Relaxed structures: R-3c AlF3(10-11) on P63/mmc BN(0001)

2 cells of AlF3(10-11) on 8 of BN(0001), with [01-1-1] along [11-20]; the film is strained by +4.4% and −1.1% in the plane and +0.0% along its normal. The learned potential PET-MAD placed the film on the substrate, for up to three pairs of terminations. DFT then relaxed up to 6 Å on each side of the interface, with the rest of the substrate held and the rest of the film rigid, and the same atoms of each slab alone.

The interface (20 Al, 48 B, 60 F and 48 N atoms), relaxed in r2SCAN+rVV10:
176
Lattice="5.0046 0 0 0 8.6682 0 0 0 53.76" pbc="T T F"
N 1.268 0.723 7.01
N 3.77 0.723 7.01
B 0.017 1.445 7.011
B 2.519 1.445 7.011
N 0.017 2.89 7.01
N 2.519 2.89 7.01
B 1.268 3.612 7.011
B 3.77 3.612 7.011
N 1.268 5.057 7.01
N 3.77 5.057 7.01
B 0.017 5.779 7.011
B 2.519 5.779 7.011
N 0.017 7.224 7.01
N 2.519 7.224 7.01
B 1.268 7.946 7.011
B 3.77 7.946 7.011
B 1.242 0.713 10.334
B 3.744 0.713 10.334
N 2.493 1.436 10.333
N 4.995 1.436 10.333
B 2.493 2.88 10.334
B 4.995 2.88 10.334
N 1.241 3.603 10.333
N 3.744 3.603 10.333
B 1.242 5.047 10.334
B 3.744 5.047 10.334
N 2.493 5.77 10.333
N 4.995 5.77 10.333
B 2.493 7.214 10.334
B 4.995 7.214 10.334
N 1.241 7.937 10.333
N 3.744 7.937 10.333
N 1.251 0.722 13.702
N 3.753 0.722 13.702
B 0 1.445 13.702
B 2.502 1.445 13.702
N 0 2.889 13.702
N 2.502 2.889 13.702
B 1.251 3.612 13.702
B 3.753 3.612 13.702
N 1.251 5.056 13.702
N 3.753 5.056 13.702
B 0 5.779 13.702
B 2.502 5.779 13.702
N 0 7.223 13.702
N 2.502 7.223 13.702
B 1.251 7.946 13.702
B 3.753 7.946 13.702
B 1.251 0.722 16.938
B 3.753 0.722 16.938
N 0 1.445 16.938
N 2.502 1.445 16.938
B 0 2.889 16.938
B 2.502 2.889 16.938
N 1.251 3.612 16.938
N 3.753 3.612 16.938
B 1.251 5.056 16.938
B 3.753 5.056 16.938
N 0 5.779 16.938
N 2.502 5.779 16.938
B 0 7.223 16.938
B 2.502 7.223 16.938
N 1.251 7.946 16.938
N 3.753 7.946 16.938
N 1.258 0.744 20.243
N 3.761 0.744 20.243
B 0.007 1.467 20.242
B 2.51 1.466 20.242
N 0.007 2.912 20.241
N 2.51 2.911 20.241
B 1.259 3.634 20.24
B 3.76 3.634 20.24
N 1.258 5.079 20.238
N 3.761 5.078 20.239
B 0.007 5.801 20.239
B 2.51 5.8 20.239
N 0.007 7.246 20.241
N 2.51 7.245 20.24
B 1.259 7.968 20.241
B 3.76 7.968 20.241
B 2.511 2.954 23.544
N 1.262 3.675 23.523
B 1.262 5.119 23.522
B 3.762 5.12 23.53
N 0.01 5.842 23.541
N 2.512 5.841 23.512
B 0.009 7.287 23.538
B 2.511 7.286 23.533
N 1.26 8.01 23.542
N 3.763 8.009 23.549
B 1.26 0.786 23.555
B 3.763 0.785 23.56
N 0.009 1.508 23.564
N 2.511 1.508 23.571
B 0.011 2.954 23.554
N 3.763 3.675 23.552
F 2.283 7.01 26.256
F 0.352 3.244 26.426
F 4.271 1.019 27.346
Al 4.474 2.67 27.696
Al 1.946 7.418 27.776
F 1.848 0.373 28.278
F 4.371 4.534 28.31
F 0.479 6.813 28.45
F 2.895 2.661 28.585
F 3.019 6.661 28.897
F 0.482 2.397 29.131
Al 1.976 1.573 29.643
Al 4.486 5.756 29.555
F 3.444 0.699 30.244
F 0.976 5.024 30.244
F 0.984 0.427 30.627
F 3.466 4.79 30.647
F 4.516 7.08 30.838
F 2.034 2.734 31
Al 4.511 0.077 31.578
Al 2.008 4.425 31.608
F 4.538 1.768 32.237
F 2.025 6.114 32.239
F 0.53 4.095 32.572
F 3.033 8.429 32.572
F 3.049 3.804 32.939
F 0.547 8.138 32.939
Al 4.556 2.99 33.565
Al 2.054 7.324 33.565
F 1.057 2.177 34.193
F 3.559 6.511 34.193
F 3.576 1.885 34.558
F 1.074 6.22 34.558
F 4.58 4.212 34.901
F 2.078 8.546 34.901
Al 2.118 1.582 35.536
Al 4.62 5.916 35.536
F 2.157 3.287 36.17
F 4.659 7.621 36.17
F 0.659 1.28 36.513
F 3.161 5.614 36.513
F 3.178 0.989 36.881
F 0.675 5.323 36.881
Al 4.685 0.175 37.507
Al 2.183 4.509 37.507
F 3.688 3.696 38.135
F 1.186 8.03 38.135
F 1.202 3.404 38.5
F 3.705 7.739 38.5
F 4.708 1.397 38.843
F 2.206 5.731 38.843
Al 4.749 3.101 39.478
Al 2.247 7.435 39.478
F 2.286 0.472 40.111
F 4.788 4.806 40.111
F 3.29 2.799 40.455
F 0.787 7.133 40.455
F 0.804 2.508 40.822
F 3.306 6.842 40.822
Al 2.304 1.691 41.438
Al 4.769 6.006 41.46
F 3.825 0.873 42.034
F 1.219 5.181 42.128
F 1.355 0.544 42.452
F 3.682 5 42.488
F 2.346 2.873 42.799
F 4.848 7.248 42.795
Al 4.856 0.284 43.371
Al 2.218 4.543 43.502
F 4.981 1.917 44.026
F 2.193 6.262 44.211
F 3.377 8.549 44.296
F 0.771 4.157 44.414
F 3.34 4.146 44.832
F 0.802 8.376 44.874
Al 2.301 7.634 45.258
Al 4.535 2.977 45.439
F 3.37 1.845 45.92
F 0.481 3.25 46.757
F 2.784 7.25 46.757

The strained slab of R-3c AlF3(10-11) alone (20 Al and 60 F atoms), relaxed in r2SCAN+rVV10:
80
Lattice="5.0046 0 0 0 8.6682 0 0 0 34.56" pbc="T T F"
F 2.203 7.112 6.996
F 0.102 3.232 7.121
F 4.317 0.962 8.239
Al 4.465 2.638 8.512
Al 1.961 7.427 8.558
F 1.88 0.365 9.115
F 4.424 4.514 9.139
F 0.519 6.807 9.271
F 2.905 2.659 9.402
F 3.062 6.643 9.634
F 0.52 2.407 9.922
Al 4.508 5.754 10.364
Al 1.991 1.57 10.471
F 3.46 0.71 11.076
F 0.988 5.033 11.082
F 0.992 0.435 11.454
F 3.473 4.801 11.46
F 4.511 7.089 11.641
F 2.043 2.74 11.819
Al 4.523 0.077 12.405
Al 2.024 4.428 12.435
F 4.553 1.769 13.065
F 2.041 6.117 13.067
F 0.545 4.094 13.4
F 3.047 8.428 13.4
F 3.064 3.803 13.768
F 0.562 8.137 13.768
Al 4.571 2.989 14.394
Al 2.069 7.323 14.394
F 1.072 2.176 15.022
F 3.574 6.51 15.022
F 3.591 1.885 15.387
F 1.089 6.219 15.387
F 4.595 4.211 15.729
F 2.092 8.545 15.729
Al 2.133 1.581 16.365
Al 4.635 5.915 16.365
F 2.172 3.286 16.998
F 4.674 7.62 16.998
F 0.674 1.279 17.342
F 3.176 5.613 17.342
F 3.193 0.988 17.709
F 0.69 5.322 17.709
Al 4.7 0.174 18.335
Al 2.198 4.508 18.335
F 3.703 3.695 18.963
F 1.2 8.029 18.963
F 1.217 3.404 19.328
F 3.719 7.738 19.328
F 4.723 1.396 19.671
F 2.221 5.73 19.671
Al 4.764 3.1 20.306
Al 2.261 7.434 20.306
F 2.3 0.471 20.939
F 4.803 4.805 20.939
F 3.305 2.798 21.283
F 0.802 7.132 21.283
F 0.819 2.507 21.651
F 3.321 6.841 21.651
Al 2.319 1.69 22.267
Al 4.784 6.005 22.289
F 3.84 0.873 22.863
F 1.234 5.18 22.956
F 1.369 0.543 23.28
F 3.697 4.999 23.316
F 2.361 2.872 23.627
F 4.863 7.247 23.623
Al 4.871 0.283 24.199
Al 2.233 4.542 24.33
F 4.996 1.916 24.854
F 2.208 6.261 25.04
F 3.392 8.548 25.124
F 0.786 4.156 25.242
F 3.355 4.145 25.661
F 0.817 8.375 25.702
Al 2.316 7.633 26.086
Al 4.55 2.976 26.268
F 3.385 1.844 26.749
F 0.496 3.249 27.586
F 2.799 7.25 27.585
